Relaxed structures from a DFT study of C on B's site next to a vacancy of B in BN (F-43m)

They can include metastable forms and reference structures, such as a clean host or a free molecule. Learned potentials proposed many of the starting structures, and made any amorphous part.

A periodic cell (B126CN128, net moment 2 μB), relaxed in HSE06:
255
Lattice="-7.1926 7.1926 7.1926 7.1926 -7.1926 7.1926 7.1926 7.1926 -7.1926" pbc="T T T"
B 7.193 7.188 -7.188
N 8.091 6.287 -6.287
B 7.193 5.382 -5.381
B 5.395 7.191 -5.394
N 8.09 4.476 -4.474
N 6.293 6.29 -4.492
B 10.773 3.593 -3.576
B 5.396 5.392 -3.596
B 8.987 5.379 -3.576
B 7.194 7.189 -3.593
N 6.293 4.491 -2.696
N 4.495 6.293 -2.698
B 10.78 1.813 -1.801
B 5.398 3.599 -1.819
B 3.598 5.394 -1.801
B 7.206 5.387 -1.801
B 1.798 7.193 -1.799
B 5.392 7.195 -1.798
B 3.594 8.992 -1.797
B 1.798 10.789 -1.796
N 0.898 0.897 -0.897
N 2.697 2.697 -0.901
N 6.329 2.664 -0.945
N 4.504 4.486 -0.902
N 2.699 6.291 -0.9
N 6.288 6.3 -0.897
N 0.899 8.092 -0.899
N 4.492 8.093 -0.898
N 2.695 9.89 -0.897
N 0.898 11.687 -0.897
N 9.973 2.646 -0.823
N 8.04 4.579 -0.823
B 3.591 -0.004 0.003
B 10.789 0.004 -0.003
B 1.797 1.797 0
B 5.398 1.783 -0.008
B 8.991 1.835 -0.019
B 0 3.596 0
B 3.599 3.594 -0.005
B 7.228 3.598 -0.018
B 1.799 5.392 -0.003
B 5.397 5.395 -0.003
B 3.595 7.194 0.001
B 1.796 8.991 0.003
B 5.389 8.992 0.004
B -0.001 10.788 0.003
B 3.591 10.788 0.006
B 1.796 12.583 0.006
N 4.494 -0.899 0.899
N 11.686 -0.898 0.898
N -0.897 0.897 0.902
N 2.697 0.899 0.898
N 6.294 0.9 0.893
N 9.882 0.898 0.892
N 0.9 2.696 0.899
N 4.507 2.695 0.885
N 8.095 2.702 0.893
N -0.897 4.497 0.902
N 2.7 4.492 0.896
N 6.292 4.488 0.892
N 0.9 6.288 0.894
N 4.495 6.292 0.898
N 2.695 8.091 0.901
N 0.896 9.887 0.903
N 4.488 9.89 0.906
N -0.901 11.686 0.901
N 2.693 11.685 0.906
B 3.593 -1.8 1.803
B 7.189 -1.794 1.793
B 10.787 -1.796 1.796
B 1.797 -0.003 1.801
B 5.392 -0.001 1.799
B 8.988 0.005 1.794
B 0.001 1.796 1.8
B 3.599 1.796 1.793
B 7.196 1.802 1.795
B 10.79 1.801 1.796
B -1.793 3.597 1.803
B 1.8 3.594 1.796
B 5.398 3.594 1.794
B 8.996 3.603 1.796
B 0.002 5.393 1.796
B 3.597 5.393 1.796
B 7.195 5.396 1.796
B 1.795 7.187 1.793
B 5.392 7.194 1.799
B -0.006 8.985 1.796
B 3.583 8.992 1.812
B 1.792 10.784 1.815
N 8.09 -2.693 2.693
N 11.684 -2.696 2.695
N 2.698 -0.895 2.695
N 6.295 -0.896 2.694
N 9.887 -0.896 2.693
N 0.899 0.898 2.698
N 4.498 0.901 2.694
N 8.091 0.902 2.693
N 11.686 0.898 2.696
N -0.896 2.697 2.701
N 2.701 2.696 2.693
N 6.296 2.698 2.693
N 9.89 2.699 2.696
N -2.696 4.497 2.7
N 0.901 4.494 2.696
N 4.497 4.493 2.693
N 8.092 4.497 2.696
N -0.902 6.295 2.702
N 2.698 6.291 2.695
N 6.292 6.293 2.696
N -2.697 8.09 2.702
N 0.894 8.071 2.683
N 4.491 8.093 2.7
N -0.92 9.886 2.683
N 2.677 9.889 2.719
B 7.19 -3.594 3.596
B 10.785 -3.592 3.592
B 5.394 -1.796 3.596
B 8.989 -1.795 3.594
B 3.598 0 3.596
B 7.193 0.003 3.595
B 10.788 0 3.595
B -1.798 1.798 3.597
B 1.8 1.796 3.596
B 5.397 1.8 3.595
B 8.992 1.801 3.595
B -3.596 3.597 3.597
B 0.002 3.594 3.597
B 3.598 3.595 3.594
B 7.194 3.598 3.595
B -1.799 5.393 3.598
B 1.801 5.391 3.592
B 5.394 5.394 3.595
B -3.599 7.193 3.598
B 0.009 7.186 3.586
B 3.593 7.196 3.597
B -1.806 9.001 3.586
B 1.76 8.989 3.624
B 5.39 8.993 3.599
B -0.002 10.751 3.624
N 2.779 -2.615 4.444
N 4.494 -4.494 4.498
N 8.091 -4.494 4.495
N 6.293 -2.696 4.495
N 9.889 -2.696 4.493
N 0.899 -0.899 4.498
N 4.508 -0.885 4.494
N 8.091 -0.897 4.493
N -0.9 0.899 4.496
N 2.698 0.9 4.495
N 6.297 0.904 4.494
N 9.889 0.9 4.494
N -2.698 2.697 4.496
N 0.9 2.697 4.495
N 4.496 2.698 4.493
N 8.093 2.699 4.495
N -4.496 4.496 4.496
N -0.899 4.495 4.496
N 2.697 4.495 4.493
N 6.294 4.496 4.494
N -2.697 6.295 4.498
N 0.898 6.292 4.492
N 4.494 6.294 4.494
N -4.497 8.092 4.496
N -0.898 8.094 4.523
N 2.692 8.092 4.497
N 0.787 9.778 4.474
N -2.7 9.89 4.492
C 0.011 9.003 5.346
B 7.191 -5.394 5.396
B 5.391 -3.594 5.396
B 8.989 -3.596 5.393
B 3.597 -1.797 5.4
B 7.192 -1.797 5.393
B 1.799 -0.002 5.396
B 5.399 0.005 5.394
B -0.001 1.797 5.396
B 3.596 1.798 5.393
B 7.194 1.8 5.394
B -1.8 3.595 5.396
B 1.798 3.595 5.393
B 5.394 3.597 5.394
B -3.599 5.393 5.398
B -0.001 5.391 5.392
B 3.595 5.397 5.391
B 7.193 5.393 5.396
B -5.397 7.192 5.396
B -1.809 7.183 5.405
B 1.8 7.197 5.374
B 5.396 7.192 5.395
B -3.601 8.991 5.392
N 0.865 8.128 6.247
N 6.294 -4.495 6.295
N 4.501 -2.693 6.297
N 8.092 -2.698 6.292
N 2.701 -0.892 6.297
N 6.295 -0.898 6.292
N 0.898 0.9 6.295
N 4.496 0.902 6.292
N -0.902 2.698 6.295
N 2.695 2.698 6.292
N 6.293 2.698 6.293
N -2.7 4.494 6.296
N 0.897 4.496 6.291
N 4.492 4.498 6.292
N -4.497 6.292 6.296
N -0.903 6.292 6.293
N 2.687 6.303 6.29
N 6.294 6.292 6.295
N -2.7 8.089 6.293
N 4.501 8.087 6.295
B 5.397 -5.395 7.195
B 3.599 -3.587 7.191
B 1.806 -1.795 7.191
B 5.396 -1.797 7.192
B -0.002 0.003 7.195
B 3.597 0.002 7.192
B 7.192 -0.002 7.19
B 1.797 1.799 7.193
B 5.392 1.799 7.19
B -0.002 3.596 7.192
B 3.593 3.598 7.189
B -1.803 5.39 7.196
B 1.795 5.398 7.187
B 5.395 5.394 7.194
B -0.016 7.197 7.184
N 4.508 -4.495 8.103
N 2.701 -2.692 8.095
N 0.899 -0.886 8.103
N 4.496 -0.897 8.094
N -0.902 0.902 8.094
N 2.698 0.902 8.094
N 6.29 0.896 8.088
N 0.897 2.699 8.091
N 4.489 2.699 8.087
N -0.9 4.496 8.091
N 2.693 4.5 8.088
N 0.896 6.306 8.078
B 3.597 -1.796 8.992
B 1.798 0.006 8.995
B 5.394 0 8.989
B -0.003 1.8 8.993
B 3.594 1.801 8.989
B -1.802 3.596 8.993
B 1.795 3.599 8.988
B 5.388 3.594 8.986
N 2.698 -0.897 9.893
N 0.898 0.903 9.893
N -0.901 2.699 9.891
N 2.695 2.7 9.889
N -2.694 4.497 9.887
B 1.798 -1.797 10.789
B -0.001 0.001 10.79
B 1.795 1.801 10.79
N 0.898 -0.899 11.689
N -0.9 0.899 11.689

A periodic cell (B126CN128, charge -1, net moment 1 μB), relaxed in HSE06:
255
Lattice="-7.1926 7.1926 7.1926 7.1926 -7.1926 7.1926 7.1926 7.1926 -7.1926" pbc="T T T"
N 8.091 4.495 -4.472
N 6.289 6.291 -4.5
B 7.183 3.587 -3.589
B 5.391 5.394 -3.6
N 4.494 2.695 -2.695
N 2.698 4.493 -2.695
N 6.292 4.492 -2.699
N 4.496 6.292 -2.7
B 3.595 1.794 -1.791
B 7.19 1.796 -1.797
B 10.788 1.804 -1.804
B 1.799 3.59 -1.792
B 5.392 3.594 -1.797
B 8.982 3.608 -1.812
B 3.595 5.394 -1.799
B 7.204 5.386 -1.812
B 5.4 7.192 -1.804
B 3.597 8.988 -1.802
N 0.899 0.895 -0.896
N 4.492 0.897 -0.892
N 8.091 0.901 -0.901
N 11.685 0.902 -0.903
N 2.699 2.69 -0.891
N 6.294 2.698 -0.9
N 9.888 2.71 -0.915
N 0.906 4.489 -0.893
N 4.497 4.495 -0.901
N 8.095 4.5 -0.909
N 2.699 6.292 -0.9
N 6.306 6.293 -0.915
N 0.901 8.091 -0.898
N 4.498 8.089 -0.903
N 2.697 9.883 -0.905
B 3.591 -0.005 0.02
B 7.191 0 0.003
B 10.787 0.002 -0.004
B 1.799 1.785 0.016
B 5.393 1.797 0.004
B 8.99 1.805 -0.007
B 0.003 3.591 0.004
B 3.596 3.595 0.003
B 7.195 3.599 -0.004
B 1.8 5.39 0.003
B 5.401 5.395 -0.007
B 0.002 7.185 0.002
B 3.598 7.191 -0.004
B 1.797 8.987 -0.004
B 3.591 10.783 -0.004
B 1.791 12.58 0
N 4.476 -0.901 0.922
N 8.09 -0.896 0.901
N 11.685 -0.898 0.897
N 2.695 0.88 0.922
N 6.299 0.901 0.895
N 9.889 0.904 0.894
N 13.483 0.898 0.898
N 0.901 2.692 0.905
N 4.497 2.703 0.895
N 8.095 2.702 0.893
N 11.686 2.696 0.898
N -0.897 4.491 0.902
N 2.7 4.495 0.901
N 6.298 4.499 0.893
N 0.905 6.292 0.905
N 4.5 6.293 0.894
N -0.899 8.09 0.899
N 2.698 8.089 0.897
N 6.292 8.091 0.898
N 0.894 9.889 0.901
N 4.494 9.887 0.898
N -0.901 11.683 0.901
N 2.691 11.665 0.882
N 0.875 13.481 0.882
B 3.559 -1.801 1.834
B 7.186 -1.795 1.807
B 10.784 -1.796 1.798
B 1.795 -0.036 1.834
B 5.385 -0.013 1.82
B 8.988 0.004 1.797
B 12.584 0.002 1.794
B 0.005 1.792 1.805
B 3.583 1.789 1.82
B 7.194 1.801 1.797
B 10.789 1.801 1.795
B -1.796 3.595 1.798
B 1.801 3.59 1.807
B 5.397 3.599 1.797
B 8.995 3.603 1.792
B 0.002 5.391 1.8
B 3.599 5.392 1.797
B 7.199 5.399 1.792
B 1.8 7.189 1.798
B 5.397 7.194 1.795
B -0.004 8.986 1.795
B 3.598 8.988 1.794
B 1.805 10.781 1.788
B -0.008 12.595 1.788
N 4.589 0.993 2.624
N 4.49 -2.701 2.7
N 8.092 -2.698 2.7
N 11.686 -2.698 2.697
N 2.581 -1.014 2.663
N 6.297 -0.899 2.701
N 9.889 -0.897 2.697
N 0.895 0.895 2.7
N 8.094 0.902 2.695
N 11.687 0.899 2.696
N -0.901 2.697 2.698
N 2.697 2.701 2.701
N 6.306 2.711 2.694
N 9.891 2.7 2.694
N -2.698 4.496 2.696
N 0.898 4.496 2.7
N 4.498 4.498 2.695
N 8.096 4.501 2.694
N -0.9 6.293 2.698
N 2.699 6.293 2.697
N 6.296 6.295 2.694
N -2.698 8.092 2.697
N 0.898 8.09 2.697
N 4.495 8.091 2.696
N -0.9 9.889 2.697
N 2.695 9.886 2.692
C 1.817 -1.779 3.55
B 7.196 -3.6 3.604
B 10.786 -3.598 3.597
B 5.379 -1.777 3.629
B 8.987 -1.798 3.598
B 0.009 0.003 3.576
B 7.185 0.001 3.598
B 10.787 0 3.594
B -1.794 1.796 3.594
B 1.819 1.783 3.629
B 5.393 1.797 3.613
B 8.99 1.799 3.593
B -3.595 3.597 3.595
B -0.004 3.6 3.604
B 3.597 3.59 3.598
B 7.197 3.601 3.595
B -1.801 5.396 3.598
B 1.798 5.391 3.598
B 5.395 5.394 3.593
B -3.597 7.193 3.597
B -0.002 7.19 3.597
B 3.596 7.191 3.594
B -1.802 8.988 3.597
B 1.797 8.988 3.593
N 2.666 -2.66 4.445
N 0.936 -0.93 4.445
N 4.486 -4.487 4.493
N 6.316 -2.719 4.499
N 4.583 -0.955 4.546
N 8.093 -0.9 4.497
N -0.891 0.89 4.493
N 6.3 0.901 4.495
N 9.89 0.898 4.493
N 2.641 0.988 4.546
N -2.696 2.696 4.495
N 0.877 2.72 4.499
N 4.497 2.704 4.495
N 8.093 2.698 4.493
N -4.495 4.496 4.495
N -0.908 4.503 4.498
N 2.696 4.497 4.497
N 6.294 4.498 4.493
N -2.7 6.295 4.498
N 0.896 6.294 4.497
N 4.494 6.294 4.493
N -4.494 8.089 4.498
N -0.902 8.091 4.497
N 2.695 8.092 4.493
N 0.896 9.889 4.493
B 7.195 -5.396 5.398
B 5.399 -3.59 5.395
B 7.192 -1.804 5.4
B 3.635 -1.738 5.353
B 1.858 0.039 5.353
B 5.375 -0.026 5.369
B 8.988 -0.002 5.393
B 0.005 1.803 5.395
B 3.57 1.779 5.369
B 7.188 1.792 5.391
B -1.8 3.599 5.398
B 1.792 3.596 5.4
B 5.388 3.592 5.391
B 8.989 3.593 5.391
B -3.599 5.395 5.399
B -0.007 5.396 5.4
B 3.594 5.392 5.393
B 7.189 5.393 5.391
B -5.395 7.19 5.399
B -1.803 7.192 5.401
B 1.797 7.192 5.393
B 5.391 7.193 5.391
N 6.295 -4.5 6.296
N 4.492 -2.708 6.294
N 2.708 -0.887 6.279
N 6.315 -0.903 6.312
N 0.888 0.896 6.294
N 4.494 0.898 6.289
N -0.905 2.7 6.296
N 2.693 2.719 6.312
N 6.292 2.696 6.292
N -2.702 4.496 6.297
N 0.892 4.503 6.299
N 4.494 4.498 6.295
N 8.087 4.491 6.288
N -4.499 6.291 6.298
N -0.907 6.296 6.301
N 2.695 6.295 6.293
N 6.286 6.293 6.287
B 5.395 -5.394 7.192
B 3.602 -3.589 7.185
B 1.813 -1.783 7.176
B 5.398 -1.799 7.185
B 0.007 0.006 7.185
B 3.602 0.006 7.177
B -1.798 1.799 7.193
B 1.797 1.803 7.185
B 5.385 1.789 7.181
B -0.005 3.6 7.197
B 3.588 3.599 7.194
B 7.188 3.592 7.187
B -1.812 5.396 7.209
B 1.794 5.397 7.196
B 5.39 5.394 7.189
B 7.186 7.188 7.189
N 2.7 -2.692 8.085
N 0.904 -0.896 8.085
N 4.497 -0.899 8.09
N 2.697 0.902 8.09
N 0.894 2.7 8.095
N 4.494 2.697 8.092
N -0.905 4.498 8.098
N 2.695 4.502 8.098
B 3.6 -1.795 8.985
B 1.801 0.004 8.985
B 5.394 -0.002 8.986
B -0.002 1.8 8.991
B 3.594 1.798 8.986
B -1.805 3.602 8.998
B 1.794 3.598 8.992
B 5.389 3.592 8.988
N 2.699 -0.897 9.888
N 0.899 0.899 9.889
N -0.9 2.696 9.891
N 2.697 2.697 9.891
B 1.801 -1.795 10.787
B 0 0.002 10.787
B -1.801 1.803 10.787
B 1.8 1.796 10.791
B -3.594 3.606 10.769
N 0.899 -0.898 11.688
N -0.901 0.901 11.687
N 0.906 2.689 11.691

A periodic cell (B126CN128, charge -2), relaxed in HSE06:
255
Lattice="-7.1926 7.1926 7.1926 7.1926 -7.1926 7.1926 7.1926 7.1926 -7.1926" pbc="T T T"
N 4.498 4.499 -4.497
N 8.112 4.497 -4.483
N 6.284 6.284 -4.5
N 4.497 8.112 -4.483
B 10.79 3.593 -3.594
B 5.388 5.389 -3.612
B 8.986 5.386 -3.6
B 7.176 7.176 -3.611
B 5.385 8.986 -3.6
B 3.593 10.79 -3.594
N 4.498 2.697 -2.696
N 8.099 2.692 -2.69
N 2.697 4.498 -2.696
N 6.294 4.492 -2.696
N 4.491 6.294 -2.696
N 8.087 6.289 -2.701
N 2.692 8.099 -2.69
N 6.289 8.087 -2.701
B 3.602 1.803 -1.802
B 7.199 1.793 -1.794
B 1.802 3.602 -1.802
B 5.397 3.596 -1.802
B 8.994 3.592 -1.796
B 3.596 5.397 -1.802
B 7.189 5.39 -1.804
B 1.793 7.199 -1.794
B 5.389 7.189 -1.804
B 3.591 8.994 -1.796
N 0.902 0.902 -0.877
N 4.497 0.899 -0.899
N 8.092 0.898 -0.894
N 11.694 0.9 -0.894
N 2.698 2.698 -0.9
N 6.294 2.697 -0.897
N 9.892 2.697 -0.895
N 0.899 4.497 -0.899
N 4.495 4.495 -0.898
N 8.092 4.495 -0.898
N 2.697 6.294 -0.897
N 6.29 6.291 -0.9
N 0.898 8.092 -0.894
N 4.494 8.092 -0.898
N 2.697 9.892 -0.895
N 0.9 11.694 -0.894
B 7.198 -0.001 0.005
B 10.814 -0.035 0.038
B 1.806 1.806 0.006
B 5.397 1.8 0.002
B 8.988 1.799 0.012
B 12.584 1.784 -0.019
B 3.599 3.599 0.001
B 7.191 3.599 0.004
B 10.791 3.59 0
B 1.799 5.397 0.002
B 5.394 5.394 0.001
B -0.002 7.199 0.005
B 3.598 7.191 0.004
B 7.19 7.19 -0.004
B 1.799 8.989 0.012
B -0.035 10.814 0.038
B 3.589 10.791 0
B 1.784 12.584 -0.019
N 8.089 -0.897 0.903
N 2.697 0.901 0.895
N 6.292 0.902 0.902
N 9.865 0.923 0.907
N 13.517 0.864 0.851
N 0.9 2.698 0.895
N 4.495 2.699 0.9
N 8.083 2.706 0.903
N 2.698 4.495 0.9
N 6.292 4.499 0.901
N 0.901 6.292 0.902
N 4.498 6.292 0.901
N -0.897 8.089 0.903
N 2.706 8.084 0.903
N 0.923 9.865 0.907
N 0.864 13.517 0.851
N 11.608 -0.826 0.973
N -0.826 11.608 0.973
B 7.197 -1.795 1.797
B 12.543 -0.058 1.766
B 1.784 0.006 1.783
B 5.393 0 1.797
B 8.991 0.006 1.806
B 0.006 1.784 1.783
B 3.596 1.798 1.799
B 7.188 1.806 1.807
B 10.782 1.791 1.802
B 1.798 3.596 1.799
B 5.393 3.601 1.808
B 8.986 3.599 1.804
B 0 5.393 1.797
B 3.601 5.393 1.808
B 7.192 5.399 1.803
B -1.795 7.197 1.797
B 1.806 7.189 1.807
B 5.398 7.193 1.803
B 0.006 8.992 1.806
B 3.599 8.986 1.804
B 1.791 10.783 1.802
B -0.058 12.543 1.766
N 4.492 -2.695 2.694
N 8.091 -2.694 2.698
N 2.684 -0.901 2.682
N 6.291 -0.897 2.698
N 9.865 -0.892 2.721
N 0.892 0.893 2.686
N 4.492 0.893 2.689
N 8.081 0.908 2.706
N -0.901 2.684 2.682
N 2.691 2.691 2.689
N 6.289 2.705 2.704
N 9.885 2.705 2.703
N -2.695 4.493 2.694
N 0.892 4.492 2.689
N 4.496 4.497 2.703
N 8.091 4.501 2.7
N -0.897 6.291 2.698
N 2.704 6.289 2.704
N 6.298 6.298 2.699
N -2.695 8.091 2.698
N 0.908 8.081 2.706
N 4.501 8.091 2.7
N -0.892 9.865 2.721
N 2.705 9.885 2.703
B 7.195 -3.591 3.591
B 5.392 -1.795 3.594
B 8.989 -1.787 3.597
B 3.587 -0.001 3.588
B 7.187 0.008 3.603
B 10.782 0.003 3.591
B 1.792 1.793 3.591
B 5.384 1.8 3.6
B 8.982 1.806 3.605
B -0.001 3.587 3.588
B 3.592 3.593 3.605
B 7.182 3.614 3.619
B -1.795 5.392 3.594
B 1.8 5.384 3.6
B 5.399 5.399 3.622
B -3.591 7.196 3.591
B 0.007 7.187 3.603
B 3.614 7.182 3.619
B -1.787 8.989 3.597
B 1.806 8.982 3.605
B 0.003 10.782 3.591
N 4.498 -4.494 4.496
N 8.098 -4.493 4.496
N 2.702 -2.697 4.499
N 6.292 -2.695 4.494
N 4.49 -0.899 4.491
N 8.083 -0.896 4.504
N 2.688 0.89 4.485
N 6.288 0.901 4.498
N -2.698 2.702 4.499
N 0.889 2.688 4.485
N 4.489 2.675 4.474
N 8.085 2.705 4.504
N -4.494 4.498 4.496
N -0.9 4.49 4.491
N 2.675 4.489 4.474
N 6.292 4.516 4.514
N -2.695 6.293 4.494
N 0.901 6.288 4.498
N 4.516 6.293 4.514
N -4.493 8.098 4.496
N -0.896 8.083 4.504
N 2.705 8.086 4.504
B 5.393 -3.595 5.391
B 3.595 -1.799 5.393
B 7.189 -1.792 5.396
B 1.791 -0.004 5.388
B 5.389 0.007 5.395
B -0.005 1.791 5.388
B 3.59 1.803 5.389
B 7.178 1.814 5.41
B -1.799 3.595 5.393
B 1.802 3.59 5.389
B 5.358 3.631 5.436
B 8.979 3.605 5.404
B -3.595 5.393 5.391
B 0.007 5.389 5.395
B 3.63 5.358 5.436
B 7.183 5.426 5.434
B -1.793 7.19 5.396
B 1.813 7.178 5.41
B 5.426 7.184 5.434
B 3.604 8.979 5.404
N 4.42 4.421 6.221
N 6.296 -4.492 6.288
N 4.496 -2.697 6.293
N 2.695 -0.901 6.291
N 6.29 -0.898 6.295
N 0.89 0.89 6.289
N 4.491 0.897 6.291
N -0.901 2.695 6.291
N 2.673 2.673 6.285
N 6.288 2.698 6.302
N -2.697 4.496 6.293
N 0.897 4.491 6.291
N -4.492 6.296 6.288
N -0.899 6.291 6.295
N 2.698 6.288 6.302
N 6.412 6.412 6.263
C 7.169 7.17 7.148
B 7.192 -3.595 7.188
B 1.798 -1.799 7.191
B 5.394 -1.796 7.191
B 3.597 0.006 7.188
B -1.799 1.798 7.191
B 1.797 1.798 7.181
B 5.393 1.816 7.194
B 0.005 3.597 7.188
B 3.629 3.629 7.16
B -1.796 5.394 7.191
B 1.815 5.393 7.194
B -3.595 7.192 7.188
N 4.503 -4.504 8.09
N 2.699 -2.699 8.092
N 6.293 -2.698 8.088
N 0.9 -0.899 8.09
N 4.497 -0.9 8.09
N -0.899 0.9 8.09
N 2.698 0.899 8.087
N -2.699 2.699 8.092
N 0.899 2.698 8.087
N 4.499 2.696 8.087
N -4.504 4.503 8.09
N -0.9 4.497 8.09
N 2.696 4.499 8.087
N -2.699 6.293 8.088
B 5.394 -3.604 8.985
B 3.6 -1.797 8.987
B 1.804 0.005 8.985
B 0.005 1.804 8.985
B 3.608 1.813 8.977
B -1.798 3.6 8.987
B 1.813 3.609 8.977
B 5.424 3.625 8.957
B -3.604 5.394 8.985
B 3.625 5.424 8.957
N 2.705 -0.898 9.883
N 0.906 0.906 9.883
N -0.898 2.705 9.883
N 2.702 2.702 9.885
B 1.802 -1.791 10.786
B 0.007 0.007 10.788
B -1.792 1.802 10.786
B 1.806 1.806 10.779
B 3.608 3.608 10.774
N 0.922 -0.892 11.671
N -0.892 0.922 11.671
B 1.804 -0.007 12.575
B -0.007 1.804 12.575
